Relaxed structures: amorphous Sb5Se50Te45

A learned potential made each cell by melting and quenching, and DFT then relaxed it at 0 K.

A cell of the glass, with its volume free (Sb4Se49Te44), relaxed in r2SCAN+rVV10:
97
Lattice="14.7081 0 0 0 14.7081 0 0 0 14.7081" pbc="T T T"
Se 0.736 1.185 0.327
Sb 7.597 11.57 0.301
Te 7.536 1.447 0.494
Te 3.624 13.959 0.503
Te 1.856 7.042 0.65
Se 7.317 8.915 0.829
Se 12.996 13.205 0.864
Te 4.661 5.854 1.039
Te 4.962 9.819 1.165
Te 12.144 10.848 1.597
Te 8.721 5.656 2.035
Se 1.961 11.037 1.97
Te 6.678 3.83 2.263
Se 11.392 7.604 2.31
Te 9.941 0.862 2.363
Te 1.58 3.909 2.363
Se 10.583 3.966 2.523
Se 9.104 13.164 2.496
Se 13.817 14.303 2.73
Se 13.741 4.479 2.798
Se 3.775 1.825 3.194
Se 4.547 9.305 3.703
Te 14.411 11.148 3.737
Se 5.637 0.477 3.862
Te 2.851 5.776 3.91
Se 8.307 10.529 3.875
Se 12.002 0.496 4.029
Te 0.139 8.396 4.017
Te 4.477 12.9 4.427
Se 2.148 13.662 4.409
Te 6.814 8.681 4.649
Te 12.039 7.647 4.676
Se 13.638 5.315 4.97
Te 7.947 12.936 4.959
Se 11.995 11.049 5.069
Sb 10.775 3.719 5.234
Se 9.716 6.111 5.384
Sb 3.041 1.799 5.716
Se 0.496 2.222 5.723
Se 8.648 2.33 5.925
Te 6.477 3.713 5.941
Se 3.372 4.472 6.093
Sb 14.463 14.451 6.334
Te 10.543 14.205 6.798
Te 0.225 8.212 6.897
Te 3.587 7.754 7.068
Te 12.606 11.766 7.444
Se 12.465 1.091 7.52
Se 6.082 7.292 7.518
Se 0.297 10.641 7.491
Se 6.985 12.111 7.475
Te 9.141 9.715 7.65
Te 4.62 12.964 7.815
Te 9.605 6.068 8.248
Se 3.692 9.977 8.349
Se 11.044 8.241 8.416
Se 1.348 14.077 8.382
Te 5.798 3.561 8.613
Se 11.115 4.189 8.649
Se 5.474 0.517 8.852
Te 1.862 1.863 9.008
Te 9.141 13.983 9.278
Te 14.25 4.9 9.405
Se 5.819 6.085 9.499
Se 2.137 5 9.673
Te 7.695 10.111 10.068
Se 13.127 14.706 10.188
Se 2.38 9.72 10.315
Se 3.75 0.959 10.481
Te 10.804 0.962 10.738
Te 8.673 6.34 11.218
Se 12.58 10.619 11.239
Te 13.758 3.189 11.506
Te 13.607 8.318 11.471
Te 7.737 3.022 11.563
Se 14.65 11.812 11.638
Te 5.13 12.652 11.719
Te 3.84 8.232 11.794
Te 9.459 8.974 11.829
Te 2.213 5.998 12.098
Te 5.261 4.18 12.24
Se 10.808 5.383 12.383
Se 13.838 13.844 12.372
Se 6.182 10.636 12.855
Te 2.028 2.139 12.982
Te 10.488 13.428 12.987
Se 2.989 12.707 13.078
Se 8.04 14.032 13.283
Se 6.022 6.274 13.58
Se 8.989 3.046 13.815
Se 13.177 7.896 13.915
Te 13.545 4.493 14.043
Se 10.884 7.071 14.019
Se 4.268 1.516 14.187
Se 10.236 11.048 14.302
Se 13.249 2.023 14.584
Te 1.363 9.657 14.637

A cell of the glass, with its volume free (Sb6Se50Te45), relaxed in r2SCAN+rVV10:
101
Lattice="15.0712 0 0 0 15.0712 0 0 0 15.0712" pbc="T T T"
Te 0.342 3.782 0.317
Te 4.148 6.367 0.415
Se 11.099 9.404 0.381
Te 11.282 5.263 0.524
Sb 2.263 9.966 0.644
Se 13.258 12.897 0.575
Te 9.683 2.101 0.732
Te 12.78 7.562 0.903
Se 1.748 13.256 1.022
Te 10.089 13.159 1.318
Se 6.603 4.392 1.368
Sb 13.223 1.71 1.565
Sb 7.215 1.279 1.746
Se 14.989 9.963 1.782
Se 3.731 1.499 2.003
Se 7.599 7.6 2.088
Se 14.741 5.458 2.192
Se 7.748 13.79 2.241
Te 3.806 13.986 2.271
Se 5.469 9.991 2.366
Te 9.252 5.711 2.662
Sb 14.828 12.44 2.68
Se 3.341 5.592 2.786
Te 10.991 0.33 2.866
Se 3.227 9.532 3.05
Sb 9.231 9.363 3.25
Se 12.88 4.533 3.366
Te 5.42 4.309 3.611
Se 12.105 11.068 3.627
Se 14.044 0.624 3.851
Se 6.497 11.103 4.147
Se 7.614 2.149 4.206
Se 10.626 7.354 4.17
Se 1.306 0.89 4.43
Se 0.074 8.353 4.587
Te 5.697 0.667 5.145
Te 2.219 3.118 5.27
Se 9.115 13.094 5.334
Se 6.83 5.906 5.37
Se 7.654 9.496 5.417
Te 12.985 9.588 5.381
Te 2.558 12.142 5.417
Se 13.67 3.916 5.498
Se 10.786 1.705 6.192
Se 10.24 3.975 6.25
Te 3.734 8.449 6.382
Se 0.406 7.185 6.638
Te 7.502 14.511 6.802
Te 4.749 5.984 6.882
Se 14.099 11.46 6.939
Te 2.763 14.488 6.899
Te 13.346 5.879 7.084
Se 1.25 10.911 7.275
Te 10.721 13.133 7.345
Te 7.901 3.989 7.415
Se 1.375 3.587 7.623
Te 5.808 11.907 7.832
Te 14.092 14.903 7.906
Te 12.452 1.944 8.195
Te 4.351 9.654 8.775
Se 4.16 13.513 8.899
Se 8.766 2.104 9.142
Te 6.315 1.187 9.447
Te 2.449 2.033 9.355
Se 5.295 3.577 9.415
Te 9.567 11.605 9.364
Te 7.675 8.774 9.46
Se 13.003 13.195 9.613
Se 13.658 8.114 9.955
Se 10.151 8.35 10.07
Te 7.741 13.498 10.437
Se 0.359 1 10.549
Se 12.127 4.778 10.527
Te 0.831 9.04 10.553
Te 9.687 5.488 10.846
Se 6.612 6.851 10.8
Te 2.892 6.286 10.998
Te 0.639 4.671 11.065
Se 8.744 3.087 11.439
Te 0.961 12.806 11.51
Se 11.042 0.731 11.642
Se 12.871 14.294 11.703
Te 4.662 4.345 11.852
Sb 13.611 6.343 12.022
Se 5.453 11.382 12.102
Te 9.062 14.543 12.649
Se 9.738 11.104 12.705
Te 3.042 14.16 12.67
Te 1.575 1.49 12.786
Se 4.384 9.386 12.843
Te 10.455 8.633 12.853
Te 0.222 10.483 12.862
Te 6.403 7.867 13.153
Te 6.276 1.581 13.666
Se 13.394 3.85 13.861
Se 7.98 3.508 14.062
Te 6.092 12.588 14.276
Se 4.032 2.163 14.798
Te 8.29 10.975 14.852
Se 13.972 14.981 14.855
Se 1.858 7.425 15.016

A cell of the glass, with its volume free (Sb4Se50Te45), relaxed in r2SCAN+rVV10:
99
Lattice="14.8727 0 0 0 14.8727 0 0 0 14.8727" pbc="T T T"
Se 11.337 5.945 0.127
Se 9.125 2.689 0.324
Te 5.053 10.001 0.466
Se 2.138 12.817 0.475
Se 5.581 1.276 0.695
Sb 14.329 13.286 0.849
Se 10.614 11.71 0.895
Te 7.797 6.383 1.062
Se 4.114 4.914 1.208
Se 11.345 13.901 1.229
Se 14.359 2.043 1.317
Se 14.862 7.9 1.253
Te 12.801 9.728 1.334
Te 8.637 9.068 1.724
Te 3.672 2.469 1.938
Se 3.465 9.01 2.178
Te 6.963 0.129 2.528
Te 13.265 3.854 2.672
Te 5.417 12.696 2.719
Te 2.923 14.052 2.677
Se 14.781 0.235 2.839
Se 13.975 11.489 2.753
Se 8.749 4.994 3.016
Te 10.614 0.989 3.298
Te 10.877 8.413 3.508
Se 0.682 4.704 3.588
Te 0.579 7.265 3.647
Se 7.145 9.83 3.629
Sb 5.204 7.684 3.684
Se 3.622 5.557 4.528
Se 2.204 11.381 4.652
Te 9.755 12.199 4.737
Se 11.348 14.114 5.082
Te 10.903 3.041 5.195
Te 7.603 5.566 5.238
Se 4.398 14.861 5.203
Te 12.989 7.412 5.631
Te 8.851 8.089 5.618
Te 3.476 2.283 5.832
Se 7.518 12.956 5.76
Se 4.927 9.023 5.918
Sb 2.082 13.607 6.017
Te 2.371 9.395 6.289
Se 6.716 2.586 6.669
Te 13.978 10.212 6.728
Se 14.737 3.018 6.764
Se 3.168 5.758 6.824
Te 9.188 2.018 7.134
Se 10.805 7.496 7.255
Se 13.072 1.6 7.708
Se 14.628 5.117 7.749
Se 14.676 12.701 7.685
Se 5.33 6.084 7.798
Se 3.563 12.432 7.934
Te 9.515 10.621 8.142
Te 2.535 1.425 8.336
Te 8.083 13.039 8.293
Te 10.177 4.613 8.628
Te 5.954 3.882 8.917
Te 4.62 14.609 8.942
Se 5.397 9.886 9.047
Se 13.285 9.539 9.095
Se 14.094 0.473 9.49
Se 1.205 4.746 9.683
Se 6.917 8.162 9.662
Te 1.329 12.157 9.679
Te 11.903 11.697 9.812
Te 10.231 14.557 10.188
Se 2.606 8.072 10.278
Se 8.77 9.458 10.347
Te 11.17 6.698 10.387
Se 9.226 3.24 10.546
Se 0.621 6.789 10.645
Te 5.501 11.367 11.123
Se 13.327 1.775 11.321
Se 13.961 12.637 11.374
Se 7.136 0.232 11.61
Se 12.82 5.114 11.562
Te 5.257 5.452 11.65
Se 2.98 14.777 11.698
Te 8.68 5.551 11.939
Te 4.985 1.561 12.086
Se 3.183 11.307 12.181
Se 3.052 4.243 12.293
Se 0.289 2.511 12.573
Te 11.145 0.08 12.728
Sb 2.65 8.787 12.777
Te 10.733 11.419 13.114
Se 8.273 8.115 13.217
Te 13.783 10.934 13.359
Se 8.081 12.005 13.359
Te 10.916 2.856 13.518
Te 6.874 4.028 13.543
Se 5.039 8.116 13.573
Te 1.426 0.387 13.725
Te 13.562 6.236 13.768
Te 10.773 8.256 13.773
Te 8.221 14.482 13.889
Te 2.181 5.28 14.476

A cell of the glass, with its volume free (Sb6Se50Te45), relaxed in r2SCAN+rVV10:
101
Lattice="14.8587 0 0 0 14.8587 0 0 0 14.8587" pbc="T T T"
Se 13.371 4.584 0.117
Se 0.058 7.993 0.265
Te 10.888 8.369 0.256
Sb 13.935 10.468 0.306
Se 3.155 1.086 0.64
Se 4.59 7.483 0.607
Se 0.889 1.531 1.326
Se 11.396 0.605 1.441
Te 11.371 12.925 1.35
Se 3.963 12.44 1.694
Te 1.878 4.565 1.822
Te 4.333 3.08 1.858
Se 9.05 6.975 2.012
Te 13.397 6.095 2.209
Te 1.823 10.249 2.334
Se 5.904 10.884 2.257
Se 3.44 6.779 2.468
Se 12.442 9.849 2.473
Te 8.445 9.317 2.933
Sb 8.066 13.86 2.886
Se 5.959 0.689 3.091
Se 10.313 3.681 3.058
Se 14.267 13.165 3.121
Se 6.783 4.76 3.215
Se 0.712 1.246 3.609
Se 12.597 4.012 3.602
Se 3.449 13.589 3.63
Te 14.501 9.221 4.012
Se 6.732 12.008 4.171
Sb 9.054 5.648 4.325
Te 1.422 12.027 4.45
Te 1.296 3.73 4.469
Sb 5.058 7.485 4.993
Se 9.284 14.813 4.964
Se 13.185 13.951 5.072
Se 6.375 1.592 5.222
Se 7.541 8.497 5.153
Se 5.649 4.938 5.255
Te 11.2 7.996 5.347
Se 2.184 6.45 5.541
Se 3.639 10.43 5.694
Te 11.209 12.519 5.868
Te 3.585 1.61 6.132
Te 13.155 6.272 6.265
Te 12.368 2.255 6.675
Te 7.501 14.11 6.714
Se 1.07 1.157 6.85
Te 1.61 9.014 7.1
Te 10.66 4.329 7.272
Se 8.444 2.922 7.4
Te 12.411 10.621 7.563
Se 8.611 11.854 7.646
Te 3.609 12.314 7.57
Se 5.465 7.634 7.681
Te 2.755 5.538 7.83
Te 9.931 8.539 7.967
Te 7.779 6.643 8.32
Te 14.144 7.737 8.446
Te 1.069 11.491 8.36
Se 4.631 0.851 8.473
Se 0.398 4.858 8.558
Se 10.201 0.191 9.083
Te 0.767 2.281 9.125
Te 12.698 1.22 9.202
Se 6.1 4.022 9.64
Se 3.041 14.403 9.558
Te 4.519 9.532 9.715
Se 12.285 12.117 9.651
Te 8.509 2.036 9.786
Sb 9.67 12.373 10.016
Se 9.799 9.653 10.615
Se 6.457 12.312 10.817
Te 4.203 2.838 11.082
Te 3.468 7.379 11.142
Te 6.393 6.038 11.21
Te 0.802 8.438 11.193
Te 3.919 11.626 11.65
Se 14.327 3.512 11.8
Te 10.973 4.664 11.801
Se 12.284 6.802 11.881
Te 0.62 14.648 12.204
Te 7.87 9.576 12.311
Te 6.725 14.36 12.326
Te 12.791 14.029 12.575
Te 1.188 10.9 12.733
Se 9.47 0.788 12.898
Te 1.542 2.843 13.092
Se 4.898 4.429 13.062
Sb 14.561 6.126 13.062
Se 2.501 5.309 13.423
Se 12.015 10.088 13.408
Se 8.918 7.614 13.536
Te 11.923 1.494 13.901
Se 4.835 10.507 13.873
Se 1.724 13.388 14.067
Se 7.799 4.045 14.216
Te 9.493 11.9 14.212
Se 2.893 9.172 14.412
Se 7.152 12.989 14.501
Te 10.452 4.428 14.572
Te 7.909 1.583 14.763

A cell of the glass, with its volume free (Sb4Se50Te45), relaxed in r2SCAN+rVV10:
99
Lattice="14.8927 0 0 0 14.8927 0 0 0 14.8927" pbc="T T T"
Se 2.946 7.946 0.227
Te 2.237 4.154 0.284
Se 8.172 3.049 0.613
Se 12.647 8.064 0.609
Se 12.798 12.56 0.554
Se 4.691 3.449 0.687
Se 2.504 12.561 1.004
Se 4.205 14.305 0.954
Te 5.351 10.323 1.527
Se 2.286 6.264 1.763
Te 14.52 9.452 1.845
Se 7.802 6.803 1.905
Se 7.814 1.202 2.04
Te 10.097 0.088 2.065
Te 13.513 4.766 2.063
Te 6.972 12.513 2.255
Se 13.635 13.78 2.409
Te 10.973 3.936 2.835
Se 5.824 6.798 3.196
Se 2.19 11.913 3.158
Te 2.065 1.013 3.263
Te 10.449 9.967 3.278
Te 9.854 7.272 3.374
Se 3.903 10.115 3.531
Te 5.329 4.365 3.686
Se 11.272 1.606 3.842
Te 13.478 6.858 3.9
Te 12.196 12.978 4.352
Se 1.613 4.036 4.451
Te 4.339 0.3 4.656
Se 6.658 12.245 4.758
Se 0.287 0.411 4.956
Se 7.61 0.492 5.22
Te 8.748 2.757 5.532
Sb 14.432 2.86 5.536
Te 0.576 6.105 5.733
Se 7.449 8.389 5.705
Se 13.629 11.324 5.737
Se 1.797 9.829 5.899
Sb 8.882 13.087 5.864
Te 3.21 7.734 6.046
Te 9.798 9.984 6.133
Te 6.334 4.038 6.268
Se 9.555 6.055 6.73
Te 5.532 9.52 6.825
Se 13.754 8.2 6.945
Te 4.311 1.785 6.964
Se 11.554 4.88 7.082
Te 2.876 12.52 7.2
Se 12.236 1.02 7.299
Se 11.905 11.386 7.334
Se 0.615 2.998 7.892
Se 7.561 12.749 8.075
Te 13.011 6.443 8.569
Te 1.124 10.82 8.677
Te 2.663 14.831 8.734
Te 2.556 5.945 8.905
Te 8.913 10.728 8.949
Sb 12.939 13.899 8.891
Se 7.299 2.255 9.029
Te 8.49 5.961 9.107
Sb 13.257 2.611 9.153
Se 6.011 8.601 9.223
Se 10.492 14.359 9.735
Se 9.067 3.589 9.831
Se 5.291 2.846 10.101
Te 3.703 8.161 10.215
Se 14.665 8.573 10.232
Te 10.69 8.034 10.391
Se 5.052 11.882 10.448
Te 4.978 14.472 10.364
Se 14.202 0.641 10.517
Se 2.278 4.358 10.937
Te 0.885 12.138 11.201
Te 9.964 12.484 11.346
Se 13.204 11.984 11.442
Se 0.042 4.285 11.62
Te 8.495 8.707 11.995
Se 11.656 4.382 12.116
Te 12.697 9.392 12.099
Se 5.018 6.018 12.184
Te 1.186 8.179 12.397
Se 11.265 2.128 12.69
Se 4.747 11.302 12.711
Te 5.041 3.264 12.941
Te 8.288 6.094 12.96
Te 1.922 1.571 13.067
Te 7.727 2.403 13.086
Te 14.357 6.303 13.345
Te 7.184 14.149 13.48
Se 6.907 11.493 13.604
Se 3.697 14.635 13.555
Se 9.701 13.866 13.665
Se 10.633 5.598 13.872
Te 14.745 14.87 14.123
Te 5.323 7.275 14.337
Se 11.182 9.504 14.426
Te 12.823 1.791 14.72
Se 14.593 11.122 14.831

A cell of the glass, with its volume free (Sb6Se50Te45), relaxed in r2SCAN+rVV10:
101
Lattice="14.8561 0 0 0 14.8561 0 0 0 14.8561" pbc="T T T"
Te 9.488 0.588 0.029
Te 3.382 11.925 0.155
Se 2.422 0.068 0.343
Te 14.827 0.843 0.272
Te 11.968 3.619 0.427
Se 2.126 5.316 0.645
Se 7.19 2.62 0.655
Te 11.659 7.696 0.754
Se 5.996 6.13 0.94
Se 9.461 6.416 0.897
Se 1.375 8.664 1.032
Te 10.197 10.436 1.799
Te 12.722 11.621 1.949
Se 6.649 11.865 1.884
Se 6.206 8.107 2.415
Sb 4.325 2.367 2.472
Se 2.676 9.868 2.588
Se 0.514 13.144 2.739
Sb 7.182 14.332 2.715
Se 11.879 0.821 2.765
Sb 14.596 1.067 3.125
Se 11.907 6.75 3.331
Te 13.279 3.747 3.392
Se 4.693 14.801 3.361
Se 7.882 2.813 3.927
Te 7.904 6.998 3.92
Se 6.606 10.697 3.922
Se 2.18 2.574 4.001
Te 0.722 5.311 3.971
Te 14.103 7.8 4.113
Se 5.727 3.664 4.315
Te 11.797 13.627 4.347
Te 10.125 9.546 4.546
Se 3.871 6.605 4.773
Te 2.419 8.693 4.906
Se 12.443 10.608 5
Se 4.683 11.608 4.964
Te 0.663 12.283 5.111
Se 8.093 13.646 5.051
Se 2.251 14.145 5.91
Te 10.378 5.851 6.02
Se 10.63 3.278 6.218
Te 6.099 6.64 6.23
Se 8.426 2.58 6.255
Se 13.816 1.528 6.416
Sb 5.902 13.497 6.385
Se 0.506 5.236 6.519
Te 11.755 0.032 6.849
Se 4.938 1.887 6.888
Te 2.665 3.712 7.024
Te 6.421 9.376 7.097
Te 12.757 10.85 7.683
Te 0.82 0.243 7.779
Se 8.698 6.135 7.948
Te 9.927 11.832 7.892
Te 9.248 8.865 7.966
Te 3.093 11.177 8.203
Se 7.122 11.961 8.218
Se 12.062 8.479 8.386
Te 2.219 8.619 8.716
Te 7.767 0.183 8.942
Se 3.422 5.235 8.946
Te 3.758 1.191 8.987
Te 6.015 3.785 9.424
Se 14.622 3.444 9.548
Te 11.43 5.55 9.575
Se 1.488 12.569 9.59
Se 8.381 2.569 9.711
Se 14.009 5.684 9.806
Se 5.674 7.674 10.438
Se 5.71 14.666 10.375
Se 13.235 11.205 10.621
Se 13.649 8.839 10.984
Te 10.639 11.502 11.099
Te 11.276 14.419 11.15
Te 3.242 8.497 11.268
Se 11.78 2.298 11.378
Se 7.224 9.204 11.359
Se 0.52 0.553 11.691
Te 2.887 4.164 11.826
Se 10.478 5.737 11.89
Te 0.26 3.048 12.049
Te 6.114 4.991 11.952
Sb 5.761 11.461 12.117
Te 2.192 12.199 12.213
Sb 3.08 0.027 12.632
Se 0.495 8.64 12.61
Te 7.714 14.717 12.704
Te 10.717 8.519 12.76
Se 8.208 12.023 12.894
Te 10.104 3.212 12.989
Te 6.061 2.323 13.288
Se 11.352 11.093 13.629
Te 8.194 7.943 13.843
Te 11.771 14.1 13.853
Se 5.271 13.624 14.122
Se 4.964 10.022 14.16
Se 3.01 3.455 14.357
Se 13.157 5.647 14.527
Te 3.879 7.031 14.73
Te 14.213 10.051 14.803
